Relaxed structures: amorphous Er0.5Ta0.5O1.71N0.19 on 4H-SiC

The learned potential PET-MAD made the insulator by melting and quenching. DFT then relaxed each cell, the stacks only partly.

A periodic stack with two interfaces, and hydrogen caps where the channel is cut (C120Er16H24N8O64Si120Ta16), relaxed in r2SCAN:
368
Lattice="9.2284 5.328 0 -9.2284 5.328 0 0 0 44.3725" pbc="T T T"
Si 4.637 2.676 0.017
Si 3.083 5.34 0.024
Si -1.554 7.992 0.009
Si 1.546 2.636 0.078
Si -6.125 5.344 0.056
C -1.534 4.42 0.531
C -3.07 1.795 0.551
C -0.002 1.764 0.614
C 3.094 1.791 0.645
C -7.672 4.44 0.616
C -4.593 4.448 0.647
C 1.544 4.44 0.63
C 4.618 4.451 0.615
C -3.076 7.091 0.636
C -0.008 7.097 0.621
C 3.099 7.111 0.599
C -1.534 9.765 0.622
Si -3.074 1.783 2.475
Si -0.007 1.772 2.508
Si 3.081 1.778 2.529
Si -7.689 4.438 2.507
Si -4.607 4.438 2.518
Si -1.541 4.432 2.48
Si 1.539 4.442 2.523
Si 4.616 4.443 2.51
Si -3.076 7.098 2.518
Si -0.003 7.101 2.508
Si 3.085 7.106 2.5
Si -1.537 9.766 2.505
C -1.538 0.888 3.142
C 1.538 0.888 3.142
C -6.152 3.552 3.142
C -3.076 3.552 3.142
C 0 3.552 3.142
C 3.076 3.552 3.142
C 6.152 3.552 3.142
C -4.614 6.216 3.142
C -1.538 6.216 3.142
C 1.538 6.216 3.142
C 4.614 6.216 3.142
C 0 8.88 3.142
Si -1.538 0.888 5.036
Si 1.538 0.888 5.036
Si -6.152 3.552 5.036
Si -3.076 3.552 5.036
Si 0 3.552 5.036
Si 3.076 3.552 5.036
Si 6.152 3.552 5.036
Si -4.614 6.216 5.036
Si -1.538 6.216 5.036
Si 1.538 6.216 5.036
Si 4.614 6.216 5.036
Si 0 8.88 5.036
C -3.076 1.776 5.666
C 0 1.776 5.666
C 3.076 1.776 5.666
C -7.69 4.44 5.666
C -4.614 4.44 5.666
C -1.538 4.44 5.666
C 1.538 4.44 5.666
C 4.614 4.44 5.666
C 7.69 4.44 5.666
C -3.076 7.104 5.666
C 0 7.104 5.666
C 3.076 7.104 5.666
Si -3.076 1.776 7.554
Si 0 1.776 7.554
Si 3.076 1.776 7.554
Si -7.69 4.44 7.554
Si -4.614 4.44 7.554
Si -1.538 4.44 7.554
Si 1.538 4.44 7.554
Si 4.614 4.44 7.554
Si 7.69 4.44 7.554
Si -3.076 7.104 7.554
Si 0 7.104 7.554
Si 3.076 7.104 7.554
C 0 0 8.178
C -4.614 2.664 8.178
C -1.538 2.664 8.178
C 1.538 2.664 8.178
C 4.614 2.664 8.178
C -6.152 5.328 8.178
C -3.076 5.328 8.178
C 0 5.328 8.178
C 3.076 5.328 8.178
C 6.152 5.328 8.178
C -1.538 7.992 8.178
C 1.538 7.992 8.178
Si 0 0 10.071
Si -4.614 2.664 10.071
Si -1.538 2.664 10.071
Si 1.538 2.664 10.071
Si 4.614 2.664 10.071
Si -6.152 5.328 10.071
Si -3.076 5.328 10.071
Si 0 5.328 10.071
Si 3.076 5.328 10.071
Si 6.152 5.328 10.071
Si -1.538 7.992 10.071
Si 1.538 7.992 10.071
C -3.076 1.776 10.702
C 0 1.776 10.702
C 3.076 1.776 10.702
C -7.69 4.44 10.702
C -4.614 4.44 10.702
C -1.538 4.44 10.702
C 1.538 4.44 10.702
C 4.614 4.44 10.702
C 7.69 4.44 10.702
C -3.076 7.104 10.702
C 0 7.104 10.702
C 3.076 7.104 10.702
H -3.076 1.776 11.772
H 0 1.776 11.772
H 3.076 1.776 11.772
H -7.69 4.44 11.772
H -4.614 4.44 11.772
H -1.538 4.44 11.772
H 1.538 4.44 11.772
H 4.614 4.44 11.772
H 7.69 4.44 11.772
H -3.076 7.104 11.772
H 0 7.104 11.772
H 3.076 7.104 11.772
H -3.076 1.776 15.632
H 0 1.776 15.632
H 3.076 1.776 15.632
H -7.69 4.44 15.632
H -4.614 4.44 15.632
H -1.538 4.44 15.632
H 1.538 4.44 15.632
H 4.614 4.44 15.632
H 7.69 4.44 15.632
H -3.076 7.104 15.632
H 0 7.104 15.632
H 3.076 7.104 15.632
C -3.076 1.776 16.702
C 0 1.776 16.702
C 3.076 1.776 16.702
C -7.69 4.44 16.702
C -4.614 4.44 16.702
C -1.538 4.44 16.702
C 1.538 4.44 16.702
C 4.614 4.44 16.702
C 7.69 4.44 16.702
C -3.076 7.104 16.702
C 0 7.104 16.702
C 3.076 7.104 16.702
Si 0 0 17.333
Si -4.614 2.664 17.333
Si -1.538 2.664 17.333
Si 1.538 2.664 17.333
Si 4.614 2.664 17.333
Si -6.152 5.328 17.333
Si -3.076 5.328 17.333
Si 0 5.328 17.333
Si 3.076 5.328 17.333
Si 6.152 5.328 17.333
Si -1.538 7.992 17.333
Si 1.538 7.992 17.333
C 0 0 19.227
C -4.614 2.664 19.227
C -1.538 2.664 19.227
C 1.538 2.664 19.227
C 4.614 2.664 19.227
C -6.152 5.328 19.227
C -3.076 5.328 19.227
C 0 5.328 19.227
C 3.076 5.328 19.227
C 6.152 5.328 19.227
C -1.538 7.992 19.227
C 1.538 7.992 19.227
Si -3.076 1.776 19.85
Si 0 1.776 19.85
Si 3.076 1.776 19.85
Si -7.69 4.44 19.85
Si -4.614 4.44 19.85
Si -1.538 4.44 19.85
Si 1.538 4.44 19.85
Si 4.614 4.44 19.85
Si 7.69 4.44 19.85
Si -3.076 7.104 19.85
Si 0 7.104 19.85
Si 3.076 7.104 19.85
C -3.076 1.776 21.738
C 0 1.776 21.738
C 3.076 1.776 21.738
C -7.69 4.44 21.738
C -4.614 4.44 21.738
C -1.538 4.44 21.738
C 1.538 4.44 21.738
C 4.614 4.44 21.738
C 7.69 4.44 21.738
C -3.076 7.104 21.738
C 0 7.104 21.738
C 3.076 7.104 21.738
Si -1.538 0.888 22.369
Si 1.538 0.888 22.369
Si -6.152 3.552 22.369
Si -3.076 3.552 22.369
Si 0 3.552 22.369
Si 3.076 3.552 22.369
Si 6.152 3.552 22.369
Si -4.614 6.216 22.369
Si -1.538 6.216 22.369
Si 1.538 6.216 22.369
Si 4.614 6.216 22.369
Si 0 8.88 22.369
C -1.538 0.888 24.262
C 1.538 0.888 24.262
C -6.152 3.552 24.262
C -3.076 3.552 24.262
C 0 3.552 24.262
C 3.076 3.552 24.262
C 6.152 3.552 24.262
C -4.614 6.216 24.262
C -1.538 6.216 24.262
C 1.538 6.216 24.262
C 4.614 6.216 24.262
C 0 8.88 24.262
Si -0.001 1.774 24.889
Si 3.075 1.783 24.903
Si -7.694 4.443 24.876
Si -4.614 4.436 24.893
Si -1.541 4.437 24.902
Si 1.537 4.435 24.875
Si 4.611 4.44 24.893
Si -3.072 7.105 24.913
Si -0.006 7.105 24.896
Si 3.082 7.098 24.899
Si 6.148 7.101 24.888
Si -1.541 9.764 24.925
C -7.699 4.45 26.747
C -0.012 1.768 26.774
C 3.066 1.796 26.827
C -4.625 4.434 26.781
C -1.55 4.429 26.805
C 1.523 4.428 26.751
C 4.593 4.439 26.786
C -3.073 7.105 26.812
C -0.004 7.106 26.783
C 3.087 7.087 26.807
C 6.134 7.095 26.769
C 7.677 4.432 26.881
Si -6.161 5.325 27.343
Si -1.568 2.641 27.407
Si -4.609 2.67 27.428
Si 1.497 2.674 27.415
Si 4.628 2.673 27.436
Si -9.215 5.328 27.413
Si -3.091 5.32 27.449
Si -0.003 5.326 27.362
Si 3.036 5.303 27.39
Si 6.109 5.338 27.425
Si 1.553 8.002 27.373
Si -1.53 7.957 27.506
O 0.141 5.304 28.996
O -6.186 5.362 28.99
O 1.622 8.1 28.962
O 0.125 0.089 29.086
N -1.591 2.413 29.122
O -4.456 2.684 29.074
O 1.297 2.741 29.088
O 4.718 2.801 29.085
O 2.93 5.107 29.071
O -3.118 5.339 29.05
O 5.878 5.396 29.09
O -1.463 7.869 29.173
Ta -0.169 1.72 30.176
Ta 4.529 4.519 30.345
Ta -3.281 2.008 30.446
Ta 1.272 4.704 30.428
Er -3.057 6.823 30.495
Er 0.31 8.155 30.516
Ta -6.436 5.24 30.813
O -1.572 0.99 31.303
O 0.069 3.47 31.291
O 1.347 0.896 31.4
O 2.876 4.077 31.379
O 0.935 6.245 31.38
N 4.671 6.164 31.373
O 2.388 8.896 31.501
O 5.394 3.365 31.561
O -4.904 5.937 31.556
O -3.105 3.247 31.784
O -0.933 8.989 32.16
O -2.168 5.939 32.361
Er -1.333 3.879 33.09
Er 3.37 7.603 33.055
Ta 7.847 5.291 33.171
Er 4.204 3.978 33.402
O -0.595 1.753 33.644
Er -4.255 5.897 33.667
Er -0.938 7.245 33.686
O 6.161 5.03 33.766
O 3.325 2.046 34.05
O 1.336 7.702 34.053
O -4.993 3.928 34.183
O 0.114 5.226 34.186
N 3.101 5.638 34.228
N -0.379 9.894 34.647
Er 1.304 1.422 34.783
O -2.75 6.902 34.795
O -2.072 3.824 35.213
Ta 1.578 6.021 35.206
O -7.167 5.038 35.804
Ta 0.678 9 35.902
O -0.264 7.226 35.977
O 2.37 7.626 36.255
Er -5.269 4.028 36.384
O 0.393 2.466 36.486
Ta -1.509 2.856 36.73
Er -2.076 6.153 36.695
O -4.309 5.869 37.057
O 1.79 5.384 37.16
O -3.592 3.018 37.296
O 7.144 6.511 37.647
O -0.027 9.573 37.566
O -1.254 4.263 37.863
O 3.871 3.445 37.973
O -2.749 7.723 37.962
O 2.788 8.904 38.194
Ta 2.426 7.011 38.253
Er 1.668 3.313 38.521
O -6.577 6.656 38.453
Ta -4.66 7.148 38.464
Er 7.239 4.394 38.615
Ta -3.525 2.065 39.015
Er -7.84 5.073 39.145
N 4.05 6.477 39.189
O 1.094 7.096 39.474
N 0.26 1.656 40.064
N 6.618 6.128 40.161
O 5.846 3.431 40.265
O -3.5 3.562 40.255
O 0.441 4.34 40.286
N -4.471 6.187 40.348
O -0.516 9.692 40.273
O 2.957 3.877 40.444
O -1.625 6.495 40.639
O -6.62 4.086 40.659
Er -1.562 4.398 41.129
Er 4.756 5.125 41.134
Ta -0.914 0.864 41.217
Er 0.08 7.834 41.276
Ta -5.054 4.488 41.427
Ta -3.23 7.266 41.401
Ta 1.65 4.163 41.715
O -1.4 2.558 42.558
O -3.113 5.367 42.646
O -4.674 2.949 42.667
O 0.107 5.225 42.685
O 3.001 5.266 42.7
O 6.159 5.348 42.723
O 9.223 5.324 42.742
O -1.654 7.917 42.741
O -4.459 8.03 42.748
O 1.56 2.646 42.785
O -5.932 5.429 42.815
O 1.495 7.898 42.77
Si -1.515 2.624 44.248
Si -4.616 2.709 44.303
Si -3.084 5.332 44.344
Si 6.165 5.332 44.333
Si 0.013 5.331 44.363
Si 1.544 7.983 44.358
Si 0.014 10.635 44.364

A periodic stack with two interfaces, and hydrogen caps where the channel is cut (C120Er16H24N8O64Si120Ta16), relaxed in r2SCAN:
368
Lattice="9.2284 5.328 0 -9.2284 5.328 0 0 0 45.7918" pbc="T T T"
Si -9.203 5.323 0.013
Si 3.127 5.328 0.024
Si 1.54 2.679 0.429
C -0.008 1.782 0.64
C -1.532 4.45 0.569
C 4.64 4.424 0.62
C -4.591 4.46 0.607
C 1.535 4.464 0.636
C -6.144 7.094 0.624
C -3.063 7.101 0.552
C 0.018 7.098 0.587
C 3.112 7.102 0.644
C 6.165 7.091 0.611
C -1.529 9.762 0.559
C 1.557 9.754 0.624
Si -4.608 4.441 2.494
Si -1.545 4.448 2.483
Si 4.63 4.442 2.497
Si -3.068 7.105 2.468
Si -0.003 7.104 2.484
Si 3.088 7.106 2.508
Si 6.15 7.099 2.488
Si -1.54 9.759 2.472
Si 1.543 9.754 2.507
Si -0.011 1.773 2.56
Si 1.534 4.455 2.561
Si -6.144 7.096 2.557
C -1.538 0.888 3.142
C 1.538 0.888 3.142
C -6.152 3.552 3.142
C -3.076 3.552 3.142
C 0 3.552 3.142
C 3.076 3.552 3.142
C 6.152 3.552 3.142
C -4.614 6.216 3.142
C -1.538 6.216 3.142
C 1.538 6.216 3.142
C 4.614 6.216 3.142
C 0 8.88 3.142
Si -1.538 0.888 5.036
Si 1.538 0.888 5.036
Si -6.152 3.552 5.036
Si -3.076 3.552 5.036
Si 0 3.552 5.036
Si 3.076 3.552 5.036
Si 6.152 3.552 5.036
Si -4.614 6.216 5.036
Si -1.538 6.216 5.036
Si 1.538 6.216 5.036
Si 4.614 6.216 5.036
Si 0 8.88 5.036
C -3.076 1.776 5.666
C 0 1.776 5.666
C 3.076 1.776 5.666
C -7.69 4.44 5.666
C -4.614 4.44 5.666
C -1.538 4.44 5.666
C 1.538 4.44 5.666
C 4.614 4.44 5.666
C 7.69 4.44 5.666
C -3.076 7.104 5.666
C 0 7.104 5.666
C 3.076 7.104 5.666
Si -3.076 1.776 7.554
Si 0 1.776 7.554
Si 3.076 1.776 7.554
Si -7.69 4.44 7.554
Si -4.614 4.44 7.554
Si -1.538 4.44 7.554
Si 1.538 4.44 7.554
Si 4.614 4.44 7.554
Si 7.69 4.44 7.554
Si -3.076 7.104 7.554
Si 0 7.104 7.554
Si 3.076 7.104 7.554
C 0 0 8.178
C -4.614 2.664 8.178
C -1.538 2.664 8.178
C 1.538 2.664 8.178
C 4.614 2.664 8.178
C -6.152 5.328 8.178
C -3.076 5.328 8.178
C 0 5.328 8.178
C 3.076 5.328 8.178
C 6.152 5.328 8.178
C -1.538 7.992 8.178
C 1.538 7.992 8.178
Si 0 0 10.071
Si -4.614 2.664 10.071
Si -1.538 2.664 10.071
Si 1.538 2.664 10.071
Si 4.614 2.664 10.071
Si -6.152 5.328 10.071
Si -3.076 5.328 10.071
Si 0 5.328 10.071
Si 3.076 5.328 10.071
Si 6.152 5.328 10.071
Si -1.538 7.992 10.071
Si 1.538 7.992 10.071
C -3.076 1.776 10.702
C 0 1.776 10.702
C 3.076 1.776 10.702
C -7.69 4.44 10.702
C -4.614 4.44 10.702
C -1.538 4.44 10.702
C 1.538 4.44 10.702
C 4.614 4.44 10.702
C 7.69 4.44 10.702
C -3.076 7.104 10.702
C 0 7.104 10.702
C 3.076 7.104 10.702
H -3.076 1.776 11.772
H 0 1.776 11.772
H 3.076 1.776 11.772
H -7.69 4.44 11.772
H -4.614 4.44 11.772
H -1.538 4.44 11.772
H 1.538 4.44 11.772
H 4.614 4.44 11.772
H 7.69 4.44 11.772
H -3.076 7.104 11.772
H 0 7.104 11.772
H 3.076 7.104 11.772
H -3.076 1.776 15.632
H 0 1.776 15.632
H 3.076 1.776 15.632
H -7.69 4.44 15.632
H -4.614 4.44 15.632
H -1.538 4.44 15.632
H 1.538 4.44 15.632
H 4.614 4.44 15.632
H 7.69 4.44 15.632
H -3.076 7.104 15.632
H 0 7.104 15.632
H 3.076 7.104 15.632
C -3.076 1.776 16.702
C 0 1.776 16.702
C 3.076 1.776 16.702
C -7.69 4.44 16.702
C -4.614 4.44 16.702
C -1.538 4.44 16.702
C 1.538 4.44 16.702
C 4.614 4.44 16.702
C 7.69 4.44 16.702
C -3.076 7.104 16.702
C 0 7.104 16.702
C 3.076 7.104 16.702
Si 0 0 17.333
Si -4.614 2.664 17.333
Si -1.538 2.664 17.333
Si 1.538 2.664 17.333
Si 4.614 2.664 17.333
Si -6.152 5.328 17.333
Si -3.076 5.328 17.333
Si 0 5.328 17.333
Si 3.076 5.328 17.333
Si 6.152 5.328 17.333
Si -1.538 7.992 17.333
Si 1.538 7.992 17.333
C 0 0 19.227
C -4.614 2.664 19.227
C -1.538 2.664 19.227
C 1.538 2.664 19.227
C 4.614 2.664 19.227
C -6.152 5.328 19.227
C -3.076 5.328 19.227
C 0 5.328 19.227
C 3.076 5.328 19.227
C 6.152 5.328 19.227
C -1.538 7.992 19.227
C 1.538 7.992 19.227
Si -3.076 1.776 19.85
Si 0 1.776 19.85
Si 3.076 1.776 19.85
Si -7.69 4.44 19.85
Si -4.614 4.44 19.85
Si -1.538 4.44 19.85
Si 1.538 4.44 19.85
Si 4.614 4.44 19.85
Si 7.69 4.44 19.85
Si -3.076 7.104 19.85
Si 0 7.104 19.85
Si 3.076 7.104 19.85
C -3.076 1.776 21.738
C 0 1.776 21.738
C 3.076 1.776 21.738
C -7.69 4.44 21.738
C -4.614 4.44 21.738
C -1.538 4.44 21.738
C 1.538 4.44 21.738
C 4.614 4.44 21.738
C 7.69 4.44 21.738
C -3.076 7.104 21.738
C 0 7.104 21.738
C 3.076 7.104 21.738
Si -1.538 0.888 22.368
Si 1.538 0.888 22.368
Si -6.152 3.552 22.368
Si -3.076 3.552 22.368
Si 0 3.552 22.368
Si 3.076 3.552 22.368
Si 6.152 3.552 22.368
Si -4.614 6.216 22.368
Si -1.538 6.216 22.368
Si 1.538 6.216 22.368
Si 4.614 6.216 22.368
Si 0 8.88 22.368
C -1.538 0.888 24.262
C 1.538 0.888 24.262
C -6.152 3.552 24.262
C -3.076 3.552 24.262
C 0 3.552 24.262
C 3.076 3.552 24.262
C 6.152 3.552 24.262
C -4.614 6.216 24.262
C -1.538 6.216 24.262
C 1.538 6.216 24.262
C 4.614 6.216 24.262
C 0 8.88 24.262
Si 0.002 1.772 24.881
Si -7.686 4.437 24.895
Si -4.616 4.44 24.895
Si -1.535 4.442 24.891
Si 1.531 4.446 24.911
Si 4.611 4.443 24.887
Si 7.689 4.442 24.913
Si -6.155 7.1 24.879
Si -3.075 7.095 24.907
Si -0.007 7.101 24.942
Si 3.067 7.103 24.897
Si 6.149 7.099 24.882
C 0.002 1.764 26.756
C -7.681 4.437 26.777
C -4.625 4.435 26.799
C -1.543 4.428 26.771
C 4.603 4.442 26.763
C 1.519 4.452 26.807
C 7.682 4.456 26.826
C -6.162 7.092 26.757
C -3.094 7.072 26.822
C 3.048 7.103 26.782
C 6.136 7.102 26.762
C -0.034 7.101 26.9
Si -1.535 2.64 27.334
Si 4.58 2.663 27.33
Si 1.536 2.659 27.391
Si -9.206 5.333 27.399
Si -6.155 5.333 27.409
Si -3.073 5.265 27.437
Si 3.071 5.333 27.431
Si 6.125 5.344 27.436
Si 4.587 7.977 27.356
Si -0.038 5.287 27.516
Si -1.603 8.021 27.49
Si 1.535 8.009 27.468
O -1.505 2.657 28.962
O 1.606 2.659 28.994
O 4.571 2.692 29
O -8.997 5.345 29.029
O 4.568 7.894 29
O -3.024 5.051 29.101
O -6.127 5.363 29.084
O 3.089 5.359 29.065
O 1.491 8.115 29.108
N 5.958 5.338 29.164
N -1.847 8.12 29.229
N -0.158 5.163 29.296
Ta 5.86 3.497 30.133
Ta -1.501 3.991 30.334
Er 1.742 4.241 30.269
Ta 5.109 6.69 30.345
Er -0.106 7.3 30.299
Ta -7.671 5.096 30.395
Er -4.342 5.621 30.757
O -2.94 2.59 31.081
O 1.381 1.364 31.336
O -3.822 7.557 31.448
O 0.607 9.135 31.388
O -6.091 4.496 31.54
O 3.564 6.647 31.514
O -0.122 3.573 31.622
O 5.355 4.929 31.636
O -2.29 5.174 31.656
O 0.491 6.514 32.251
O 2.517 3.847 32.37
Er 2.192 8.01 32.482
Ta 1.111 2.356 33.049
Ta 3.916 4.978 33.008
Er -0.808 5.209 33.435
O 0.447 0.672 33.767
O 2.638 1.758 33.988
O 3.018 6.468 33.981
O 0.224 3.493 34.241
O 4.584 4.253 34.446
O 2.062 8.865 34.575
Ta -7.307 5.476 34.863
O -2.596 5.187 34.962
N 0.548 5.986 35.596
Ta 2.14 6.986 35.659
O -5.486 5.881 35.903
Ta -3.811 5.096 36.319
O -8.093 5.793 36.435
O -4.599 3.42 36.482
O 3.257 5.872 36.651
Ta 0.581 4.575 36.997
O 2.137 3.487 37.094
O 1.879 8.103 37.288
O -0.902 3.629 37.501
Ta 4.131 4.356 37.724
Er -6.693 6.739 37.793
O 5.847 4.885 37.854
O -3.058 5.346 38.064
Ta 3.539 8.593 38.216
N -4.756 7.783 38.288
O 0.788 5.529 38.581
O -5.696 5.021 38.729
N 5.031 7.634 38.951
O -1.826 7.593 39.214
Er -2.13 3.505 39.34
O 3.489 4.987 39.337
Er 0.433 7.598 39.411
O -0.053 9.737 39.411
O 1.293 1.989 39.487
Ta -3.53 6.886 39.553
O -1.555 1.426 39.805
Er 6.872 4.498 39.762
O 2.599 7.893 39.833
Ta 0.173 0.735 40.444
Er 1.433 4.037 40.394
Ta 4.226 6.834 40.495
O -0.716 4.439 40.818
O -3.721 8.19 40.902
O -3.376 5.463 40.971
O 5.425 5.504 41.197
O 2.648 5.911 41.521
O -4.037 2.694 41.62
O 7.971 4.919 41.641
O 0.123 7.127 41.638
O -7.693 5.226 41.673
O -0.091 1.936 41.937
O 2.503 3.156 42.001
Er -1.522 5.798 42.326
Er -2.254 1.357 42.58
Er 4.38 4.063 42.608
Er 0.031 9.051 42.829
Er -4.651 4.41 42.851
Er 1.665 1.493 43.083
Ta 1.699 6.223 43.171
O -3.029 5.289 44.013
O 0.087 5.356 44.04
O -1.419 7.913 44.038
N 1.656 7.888 44.036
O -1.514 2.634 44.142
O 4.47 2.6 44.132
N 2.979 5.271 44.134
O 6.06 5.306 44.058
O -6.14 5.388 44.142
O 0.141 0.128 44.191
O -4.55 2.788 44.167
Si -1.561 2.672 45.733
Si -3.063 5.332 45.685
Si -0.009 5.334 45.745
Si 6.148 5.326 45.693
Si -4.602 7.994 45.728
Si -1.518 7.977 45.669
Si -4.586 2.67 45.767
Si -6.141 5.3 45.779
Si 1.593 7.973 45.765
